Relaxed point defects in Ti6CO2 (P-31m)

Each is one defect in a periodic cell, named by the atoms that it adds and removes. Nearby atoms may have rearranged, and its site needn't be the most stable one. Unless it was free, the lattice is the bulk crystal's, which may come from another functional.

One interstitial O atom (C8O17Ti48), relaxed in r2SCAN with the lattice free:
73
Lattice="0 0 -9.5792 -5.1861 -8.9826 0 -5.1861 8.9826 0" pbc="T T T"
Ti -6.062 -4.497 -8.418
Ti -3.458 -2.996 -8.416
Ti -6.057 -1.508 -8.403
Ti -8.641 -0.018 -8.416
Ti -3.461 -0.013 -8.403
Ti -6.053 1.488 -8.403
Ti -0.87 1.477 -8.418
Ti -8.639 2.987 -8.418
Ti -3.471 2.981 -8.416
Ti -6.047 4.482 -8.407
Ti -3.467 5.983 -8.407
Ti -6.056 7.467 -8.407
O -5.19 -5.999 -7.28
O -5.173 -3.013 -7.187
O -7.792 -1.497 -7.192
O -2.602 -1.521 -7.192
O -7.798 1.475 -7.187
O -2.599 1.505 -7.187
O -5.176 2.985 -7.192
O -5.19 5.977 -7.191
Ti -4.332 -7.479 -5.978
Ti -6.9 -6.003 -5.978
Ti -4.338 -4.517 -5.978
Ti -6.925 -2.993 -5.994
Ti -4.33 -1.503 -5.971
Ti -6.912 -0.01 -5.971
Ti -1.74 -0.023 -5.994
Ti -4.329 1.48 -5.971
Ti -6.905 2.982 -5.994
Ti -4.33 4.486 -5.972
Ti -6.912 5.978 -5.972
Ti -4.329 7.468 -5.972
O -5.19 -5.999 -4.798
C -2.606 -4.508 -4.798
C -5.19 -0.011 -4.798
C -0.004 0 -4.798
C -2.588 4.475 -4.798
Ti -6.048 -7.479 -3.617
Ti -3.48 -6.003 -3.617
Ti -6.042 -4.517 -3.617
Ti -3.455 -2.993 -3.601
Ti -6.05 -1.503 -3.624
Ti -8.64 -0.023 -3.601
Ti -3.468 -0.01 -3.624
Ti -6.052 1.48 -3.624
Ti -3.475 2.982 -3.601
Ti -6.05 4.486 -3.624
Ti -3.469 5.978 -3.624
Ti -6.052 7.468 -3.624
O -5.208 -3.013 -2.408
O -7.778 -1.521 -2.404
O -2.588 -1.497 -2.404
O -7.781 1.505 -2.408
O -2.582 1.475 -2.408
O -5.204 2.985 -2.404
O -5.19 5.977 -2.405
O -5.19 -5.999 -2.315
Ti -4.318 -4.497 -1.177
Ti -6.922 -2.996 -1.179
Ti -4.324 -1.508 -1.193
Ti -6.92 -0.013 -1.193
Ti -1.739 -0.018 -1.179
Ti -9.511 1.477 -1.177
Ti -4.327 1.488 -1.193
Ti -6.909 2.981 -1.179
Ti -1.741 2.987 -1.177
Ti -4.333 4.482 -1.189
Ti -6.914 5.983 -1.189
Ti -4.324 7.467 -1.189
C -5.19 -0.011 -0.008
C -7.773 4.486 -0.008
C -2.607 4.486 -0.008
C -5.19 8.96 -0.008
